Relaxed surfaces of Sc2MnCo3 (P63/mmc)

Miller indices refer to the conventional cell with roughly a = 5.0 Å, c = 8.0 Å. A slab's termination, or an adsorbate's site, needn't be the most stable one. Unless it was free, the lattice is the bulk crystal's, which may come from another functional.

A (10-10) slab (18 Co, 6 Mn and 12 Sc atoms, net moment 39.1 μB), relaxed in r2SCAN+rVV10:
36
Lattice="4.9169 0 0 0 8.1554 0 0 0 26.3142" pbc="T T F"
Sc 0 4.433 7.387
Sc 0 7.8 7.387
Co 2.458 6.117 7.657
Co 1.143 2.039 8.289
Co 3.774 2.039 8.289
Mn 2.458 0.095 8.863
Mn 2.458 3.982 8.863
Co 1.183 6.117 9.554
Co 3.734 6.117 9.554
Sc 0 0.517 10.303
Sc 0 3.561 10.303
Co 2.458 2.039 10.473
Sc 2.458 4.605 11.72
Co 0 6.117 11.673
Sc 2.458 7.628 11.72
Co 1.242 2.039 12.477
Co 3.675 2.039 12.477
Mn 0 0 13.157
Mn 0 4.078 13.157
Co 1.242 6.117 13.838
Co 3.675 6.117 13.838
Sc 2.458 0.527 14.594
Co 0 2.039 14.641
Sc 2.458 3.551 14.594
Co 2.458 6.117 15.841
Sc 0 4.594 16.011
Sc 0 7.639 16.011
Co 1.183 2.039 16.76
Co 3.734 2.039 16.76
Mn 2.458 4.173 17.451
Mn 2.458 8.06 17.451
Co 1.143 6.117 18.025
Co 3.774 6.117 18.025
Co 2.458 2.039 18.658
Sc 0 0.355 18.927
Sc 0 3.723 18.927

A (0001) slab (24 Co, 8 Mn and 16 Sc atoms, net moment 52.9 μB), relaxed in r2SCAN+rVV10:
48
Lattice="4.9169 0 0 0 8.5163 0 0 0 31.2109" pbc="T T F"
Mn 0 0.018 7.633
Sc 0 2.975 8.075
Sc 2.458 6.911 8.105
Co 1.318 0.776 9.514
Co 3.599 0.776 9.514
Co 2.458 2.892 9.461
Co 1.232 4.93 9.517
Co 3.685 4.93 9.517
Co 0 6.923 9.524
Sc 0 2.835 11.018
Sc 2.458 7.09 11.042
Mn 0 8.507 11.42
Mn 2.458 4.248 11.62
Sc 2.458 1.4 12.053
Sc 0 5.689 12.095
Co 0 1.38 13.571
Co 1.176 3.496 13.56
Co 3.741 3.496 13.56
Co 2.458 5.78 13.56
Co 1.227 7.827 13.575
Co 3.69 7.827 13.575
Sc 2.458 1.409 15.085
Sc 0 5.688 15.081
Mn 2.458 4.262 15.494
Mn 0 8.513 15.717
Sc 0 2.849 16.126
Sc 2.458 7.086 16.13
Co 2.458 2.878 17.639
Co 1.232 4.948 17.636
Co 3.685 4.948 17.636
Co 1.283 0.762 17.651
Co 3.634 0.762 17.651
Co 0 6.994 17.651
Sc 2.458 7.085 19.116
Sc 0 2.858 19.158
Mn 0 0.01 19.591
Mn 2.458 4.268 19.791
Sc 2.458 1.423 20.193
Sc 0 5.684 20.169
Co 0 1.367 21.749
Co 1.14 3.482 21.697
Co 3.776 3.482 21.697
Co 2.458 5.851 21.687
Co 1.227 7.845 21.694
Co 3.69 7.845 21.694
Sc 2.458 1.283 23.135
Sc 0 5.864 23.106
Mn 2.458 4.24 23.577

A (10-12) slab (24 Co, 8 Mn and 16 Sc atoms, net moment 50.8 μB), relaxed in r2SCAN+rVV10:
48
Lattice="4.9169 0 0 0 11.7914 0 0 0 26.4518" pbc="T T F"
Sc 0 3.277 7.536
Sc 2.458 10.031 8.102
Co 1.208 0.748 8.151
Co 3.709 0.748 8.151
Co 0 5.916 8.617
Mn 0 8.413 8.594
Mn 2.458 2.704 8.813
Sc 2.458 6.934 9.235
Co 0 10.878 9.31
Co 1.227 4.498 9.874
Co 3.69 4.498 9.874
Sc 0 1.972 10.225
Sc 2.458 0.175 10.432
Co 1.236 9.364 10.679
Co 3.681 9.364 10.679
Sc 0 6.818 11.084
Co 2.458 2.979 11.335
Mn 2.458 5.496 11.818
Mn 0 11.308 11.831
Co 2.458 7.933 12.15
Sc 0 4.04 12.395
Co 1.276 1.414 12.723
Co 3.641 1.414 12.723
Sc 2.458 10.613 13.142
Sc 0 8.874 13.31
Co 1.182 6.282 13.729
Co 3.735 6.282 13.729
Sc 2.458 3.656 14.057
Co 0 11.554 14.302
Mn 0 2.2 14.634
Mn 2.458 8.179 14.621
Co 0 4.717 15.117
Sc 2.458 0.878 15.368
Co 1.223 10.123 15.772
Co 3.694 10.123 15.772
Sc 0 7.521 16.02
Sc 2.458 5.724 16.227
Co 1.231 3.197 16.578
Co 3.685 3.197 16.578
Co 2.458 8.609 17.141
Sc 0 0.762 17.217
Mn 0 4.991 17.638
Co 2.458 1.78 17.835
Mn 2.458 11.074 17.857
Co 1.25 6.948 18.301
Co 3.667 6.948 18.301
Sc 0 9.456 18.349
Sc 2.458 4.418 18.916

A (10-11) slab (36 Co, 12 Mn and 24 Sc atoms, net moment 79.7 μB), relaxed in r2SCAN+rVV10 with the first 28 atoms held:
72
Lattice="9.523 0 0 -2.5387 9.5004 0 0 0 26.2709" pbc="T T F"
Sc 6.161 4.191 11.225
Sc 4.892 8.941 11.225
Co 3.347 3.439 11.272
Co 2.078 8.189 11.272
Mn 0.953 2.799 11.612
Mn -0.316 7.55 11.612
Sc 5.268 1.408 12
Co 8.082 2.16 11.953
Sc 3.999 6.158 12
Co 6.813 6.91 11.953
Sc 0.507 0.135 12.629
Sc -0.762 4.886 12.629
Co 2.7 1.967 13.198
Co 2.052 4.392 13.198
Co 1.43 6.717 13.198
Co 0.782 9.142 13.198
Mn 4.446 3.733 13.5
Mn 3.176 8.483 13.5
Co 7.461 0.748 13.801
Co 6.84 3.073 13.801
Co 6.192 5.498 13.801
Co 5.57 7.824 13.801
Sc 0.131 2.58 14.37
Sc -1.139 7.33 14.37
Co 2.078 0.555 15.046
Sc 4.892 1.307 14.999
Co 0.809 5.306 15.046
Sc 3.623 6.057 14.999
Sc 7.481 7.098 7.58
Co 4.774 6.417 7.655
Mn 3.625 1.038 7.75
Mn 2.334 5.654 7.784
Sc 6.462 4.188 8.21
Sc 5.14 9.144 8.198
Co 1.192 0.185 8.371
Co -0.155 5.189 8.389
Sc 1.536 2.956 8.731
Sc 0.71 7.831 8.806
Co 5.286 0.202 9.443
Co 4.635 2.523 9.445
Co 3.988 4.756 9.425
Co 3.337 7.358 9.426
Mn 7.049 1.9 9.714
Mn 5.678 6.599 9.734
Co -0.153 1.178 10.02
Co -0.808 3.659 10.027
Co -2.071 8.342 10.044
Co -1.444 5.995 10.051
Sc 2.695 0.747 10.544
Sc 1.441 5.451 10.541
Mn 7.909 4.66 15.376
Mn 6.658 9.427 15.408
Co 4.282 8.764 15.738
Co 5.552 4.02 15.757
Sc 1.416 8.014 15.796
Sc 2.702 3.263 15.868
Sc 7.49 1.984 16.355
Sc 6.243 6.75 16.407
Co 0.128 3.77 16.812
Co 0.601 1.51 16.971
Co -0.445 6.222 16.969
Co -1.136 8.643 16.983
Mn 3.069 0.912 17.38
Co 5.097 2.532 17.433
Co 4.442 5.083 17.436
Co 5.5 0.169 17.472
Mn 1.887 5.521 17.456
Co 3.612 7.38 17.495
Sc 7.351 4.449 18.162
Sc 5.724 9.171 18.196
Co -1.811 7.165 18.523
Sc 1.004 7.951 18.719

A (11-22) slab (30 Co, 10 Mn and 20 Sc atoms, net moment 66.7 μB), relaxed in r2SCAN+rVV10:
60
Lattice="8.5163 0 0 0 9.523 0 0 0 25.427" pbc="T T F"
Co 2.784 0.335 7.624
Sc 7.086 1.38 8.141
Sc 5.632 6.524 8.203
Mn 4.294 2.26 8.348
Mn 8.465 7.016 8.369
Co 4.831 9.333 8.649
Sc 1.389 2.718 8.683
Co 7.705 4.579 8.708
Co 3.446 4.674 8.715
Sc 2.792 7.465 8.71
Co 0.809 9.413 8.668
Co 5.686 3.942 9.569
Co 7.063 8.717 9.567
Sc 1.39 5.29 10.347
Sc 2.843 0.556 10.362
Mn 8.513 1.011 10.635
Co 3.518 3.333 10.577
Co 7.816 3.35 10.572
Mn 4.255 5.795 10.601
Co 0.734 8.081 10.624
Co 4.987 8.129 10.579
Sc 5.694 1.43 10.847
Sc 7.092 6.184 10.821
Co 1.478 2.712 11.662
Co 2.797 7.483 11.666
Sc 5.685 4.009 12.438
Sc 7.093 8.761 12.44
Co 3.537 2.08 12.675
Mn 0 4.446 12.714
Co 0.713 6.838 12.674
Mn 4.258 9.207 12.714
Co 7.804 2.053 12.753
Co 4.979 6.811 12.752
Sc 1.424 0.131 12.987
Sc 2.831 4.882 12.989
Co 5.72 1.408 13.761
Co 7.038 6.179 13.765
Sc 1.425 2.708 14.606
Sc 2.822 7.461 14.58
Co 3.53 0.762 14.848
Co 7.783 0.81 14.803
Mn 4.261 3.096 14.826
Co 4.999 5.558 14.85
Mn 0.003 7.88 14.792
Co 0.7 5.541 14.855
Sc 7.126 3.601 15.08
Sc 5.674 8.336 15.065
Co 1.453 0.174 15.86
Co 2.83 4.95 15.858
Sc 5.725 1.426 16.717
Co 5.07 4.217 16.712
Co 0.811 4.312 16.719
Sc 7.128 6.173 16.744
Co 7.707 9.001 16.759
Co 3.685 9.082 16.778
Mn 0.051 1.875 17.058
Mn 4.223 6.632 17.079
Sc 2.885 2.367 17.224
Sc 1.43 7.511 17.286
Co 5.733 8.556 17.803

A (10-13) slab (30 Co, 10 Mn and 20 Sc atoms, net moment 65.7 μB), relaxed in r2SCAN+rVV10 with the first 20 atoms held:
60
Lattice="4.9169 0 0 2.4584 15.1558 0 0 0 26.1498" pbc="T T F"
Sc 2.458 10.651 10.945
Co 3.662 13.274 11.07
Co 6.172 13.274 11.07
Sc 2.458 0.717 11.211
Co 4.917 4.513 11.826
Mn 2.458 7.978 12.033
Co 4.917 11.443 12.24
Sc 4.917 0.082 12.854
Co 1.255 2.681 12.995
Co 3.662 2.681 12.995
Sc 2.458 5.304 13.121
Sc 4.917 7.062 13.236
Mn 4.917 13.761 13.178
Co 3.713 9.685 13.361
Co 6.12 9.685 13.361
Sc 2.458 12.284 13.503
Co 2.458 0.924 14.117
Mn 4.917 4.388 14.324
Co 2.458 7.853 14.531
Sc 4.917 11.649 15.145
Mn 4.917 0.377 7.249
Co 2.458 3.241 7.882
Sc 4.917 7.345 8.206
Mn 2.458 5.688 8.402
Sc 2.458 12.397 8.477
Sc 4.917 14.439 8.605
Co 3.668 9.789 8.711
Co 6.166 9.789 8.711
Sc 4.917 4.162 8.792
Co 1.218 1.657 8.919
Co 3.698 1.657 8.919
Co 2.458 7.969 9.544
Mn 4.917 11.657 9.694
Co 2.458 14.996 9.921
Sc 2.458 3.683 10.515
Co 1.214 6.23 10.628
Co 3.703 6.23 10.628
Sc 4.917 8.869 10.837
Mn 4.917 2.215 10.977
Co 3.644 14.213 15.304
Co 6.189 14.213 15.304
Sc 4.917 1.673 15.386
Mn 2.458 10.16 15.42
Sc 2.458 3.471 15.511
Co 1.247 6.119 15.725
Co 3.67 6.119 15.725
Sc 4.917 8.664 15.821
Co 2.458 12.532 16.501
Mn 2.458 0.648 16.639
Co 4.917 4.363 16.807
Co 3.667 10.735 17.447
Co 6.167 10.735 17.447
Co 1.219 2.533 17.618
Co 3.698 2.533 17.618
Sc 2.458 8.167 17.554
Sc 4.917 13.018 17.803
Sc 2.458 15.148 17.841
Mn 4.917 6.636 17.937
Sc 2.458 4.98 18.149
Co 4.917 9.102 18.436

A (20-23) slab (42 Co, 14 Mn and 28 Sc atoms, net moment 92.2 μB), relaxed in r2SCAN+rVV10 with the first 36 atoms held:
84
Lattice="4.9169 0 0 2.4584 20.7179 0 0 0 27.0828" pbc="T T F"
Co 2.458 4.507 11.287
Co 3.662 14.893 11.252
Co 6.172 14.893 11.252
Mn 2.458 7.005 11.403
Co 2.458 9.504 11.52
Co 3.713 19.836 11.555
Co 6.12 19.836 11.555
Sc 2.458 12.377 12.004
Mn 4.917 1.17 12.241
Sc 4.917 5.72 12.199
Sc 2.458 17.337 12.283
Sc 4.917 10.68 12.479
Co 1.255 3.221 12.928
Co 3.662 3.221 12.928
Co 4.917 13.553 12.963
Mn 4.917 16.052 13.079
Co 1.204 8.164 13.231
Co 3.713 8.164 13.231
Co 4.917 18.55 13.196
Sc 2.458 0.705 13.68
Mn 2.458 10.216 13.917
Sc 2.458 14.766 13.875
Sc 2.458 5.666 13.96
Sc 2.458 19.727 14.155
Co 4.917 1.881 14.639
Co 3.713 12.268 14.604
Co 6.12 12.268 14.604
Mn 4.917 4.38 14.756
Co 4.917 6.878 14.872
Co 3.662 17.21 14.907
Co 6.172 17.21 14.907
Sc 4.917 9.751 15.356
Sc 2.458 3.094 15.552
Sc 4.917 14.712 15.636
Mn 4.917 19.262 15.594
Sc 2.458 8.055 15.831
Sc 4.917 4.355 7.519
Mn 4.917 9.773 7.995
Co 4.917 7.194 8.192
Co 4.917 12.309 8.337
Co 1.197 1.863 8.499
Co 3.72 1.863 8.499
Sc 2.458 8.292 8.724
Sc 4.917 15.047 8.708
Sc 4.917 20.102 8.817
Mn 2.458 3.912 8.859
Sc 2.458 13.126 9.03
Co 1.22 5.88 9.578
Co 3.697 5.88 9.578
Mn 2.458 18.571 9.583
Co 2.458 16.074 9.741
Co 4.917 0.375 9.885
Co 1.283 10.776 9.884
Co 3.634 10.776 9.884
Sc 4.917 3.397 10.328
Sc 4.917 8.335 10.555
Mn 4.917 12.853 10.559
Sc 4.917 17.432 10.587
Sc 2.458 1.66 10.814
Co 1.204 0.653 16.331
Co 3.713 0.653 16.331
Co 2.458 10.87 16.347
Mn 2.458 13.339 16.415
Co 1.238 5.619 16.539
Co 3.679 5.619 16.539
Co 2.458 15.871 16.583
Sc 2.458 18.737 17.041
Sc 4.917 12.105 17.174
Mn 4.917 7.563 17.346
Sc 4.917 3.268 17.414
Sc 4.917 16.991 17.647
Co 1.213 9.654 17.914
Co 3.704 9.654 17.914
Co 4.917 20.065 17.917
Co 2.458 4.374 17.955
Co 3.737 14.457 18.137
Co 6.097 14.457 18.137
Mn 2.458 1.894 18.223
Sc 2.458 7.267 18.71
Sc 4.917 0.404 18.96
Sc 2.458 12.091 18.965
Mn 2.458 16.435 19.161
Co 3.655 18.757 19.353
Co 6.179 18.757 19.353

A (20-21) slab (30 Co, 10 Mn and 20 Sc atoms, net moment 66.6 μB), relaxed in r2SCAN+rVV10 with the first 24 atoms held:
60
Lattice="4.9169 0 0 2.4584 16.8575 0 0 0 25.2688" pbc="T T F"
Sc 4.917 6.961 10.872
Co 1.255 0.005 11.241
Co 3.662 0.005 11.241
Sc 2.458 2.657 11.215
Co 2.458 8.422 11.284
Mn 2.458 14.706 11.427
Co 4.917 4.133 11.57
Sc 4.917 9.898 11.639
Co 3.713 12.551 11.613
Co 6.12 12.551 11.613
Sc 2.458 5.594 11.982
Mn 4.917 1.794 12.457
Sc 4.917 14.852 12.932
Co 1.255 7.896 13.301
Co 3.662 7.896 13.301
Sc 2.458 10.548 13.275
Co 2.458 16.313 13.344
Mn 4.917 5.74 13.487
Co 4.917 12.024 13.63
Sc 2.458 0.931 13.699
Co 1.255 3.584 13.673
Co 3.662 3.584 13.673
Sc 2.458 13.485 14.042
Mn 4.917 9.685 14.517
Co 2.458 5.138 7.689
Sc 4.917 6.633 7.859
Mn 2.458 2.65 8.184
Sc 2.458 15.948 8.813
Sc 4.917 11.491 8.988
Mn 2.458 6.812 9.304
Co 2.458 0.492 9.359
Co 3.796 8.911 9.374
Co 6.038 8.911 9.374
Co 1.177 4.605 9.515
Co 3.739 4.605 9.515
Sc 4.917 2.046 9.56
Co 2.458 13.189 9.62
Sc 4.917 14.502 9.949
Mn 2.458 10.824 10.303
Sc 2.458 5.914 15.019
Sc 4.917 1.581 15.339
Co 4.917 7.382 15.376
Co 3.642 15.7 15.384
Co 6.192 15.7 15.384
Mn 4.917 13.433 15.584
Co 2.458 3.105 15.709
Co 3.616 11.383 15.723
Co 6.218 11.383 15.723
Sc 2.458 8.875 15.758
Sc 4.917 4.562 16.241
Mn 2.458 0.643 16.613
Sc 2.458 13.387 17.131
Co 1.262 6.976 17.229
Co 3.655 6.976 17.229
Co 4.917 15.175 17.25
Sc 4.917 9.882 17.353
Co 1.191 2.47 17.548
Co 3.725 2.47 17.548
Sc 2.458 16.593 17.82
Mn 2.458 4.775 17.867

A (11-23) slab (36 Co, 12 Mn and 24 Sc atoms, net moment 78.9 μB), relaxed in r2SCAN+rVV10 with the first 29 atoms held:
72
Lattice="8.5163 0 0 4.2581 10.9957 0 0 0 25.8214" pbc="T T F"
Sc 2.839 6.435 10.972
Co 5.707 2.888 11.078
Co 4.983 8.368 11.097
Co 9.241 8.403 11.059
Sc 7.097 10.336 11.184
Mn 4.258 10.722 11.534
Sc 5.678 0.113 11.883
Co 3.534 2.046 12.008
Co 7.792 2.08 11.971
Co 7.067 7.561 11.99
Sc 9.936 4.013 12.096
Mn 4.258 4.4 12.445
Sc 7.097 4.786 12.795
Co 1.449 1.239 12.901
Co 9.241 6.719 12.92
Co 4.983 6.754 12.882
Sc 11.355 8.687 13.007
Mn 8.516 9.073 13.357
Sc 5.678 9.46 13.707
Co 3.534 0.431 13.794
Co 7.792 0.397 13.832
Co 2.809 5.912 13.813
Sc 5.678 2.364 13.919
Mn 8.516 2.751 14.269
Sc 2.839 3.137 14.618
Co 4.983 5.07 14.744
Co 9.241 5.105 14.706
Co 9.965 10.585 14.725
Sc 7.097 7.038 14.831
Sc 2.794 2.707 7.587
Co 0.951 0.67 7.764
Mn 8.504 3.057 7.855
Sc 5.675 3.625 8.286
Sc 9.924 7.222 8.399
Co 7.19 10.873 8.532
Co 3.521 5.285 8.561
Co 7.712 5.364 8.571
Mn 4.204 7.726 8.647
Sc 7.057 8.161 9.04
Sc 7.065 0.722 9.173
Co 9.974 4.524 9.268
Co 9.145 9.926 9.376
Co 5.016 9.991 9.357
Mn 4.321 1.412 9.663
Sc 1.378 1.766 10.043
Co 3.547 3.71 10.176
Co 7.748 3.685 10.184
Co 11.32 9.157 10.157
Sc 5.674 5.743 10.334
Mn 8.53 6.097 10.619
Mn 4.276 7.381 15.158
Sc 9.939 7.75 15.474
Co 7.059 4.338 15.637
Co 7.788 9.763 15.623
Co 12.031 9.787 15.571
Sc 1.393 0.676 15.772
Mn 4.311 1.075 16.153
Co 9.314 3.477 16.439
Co 4.875 3.557 16.432
Co 5.719 8.908 16.513
Sc 7.121 1.789 16.605
Sc 2.818 5.346 16.787
Co 2.868 2.603 17.229
Mn 8.472 5.712 17.17
Co 3.436 8.072 17.274
Co 7.938 8.135 17.3
Sc 5.689 6.452 17.493
Sc 10.009 9.996 17.485
Mn 4.267 10.348 17.933
Co 0.949 1.714 18.075
Co 9.957 7.51 18.238
Sc 7.065 10.546 18.205
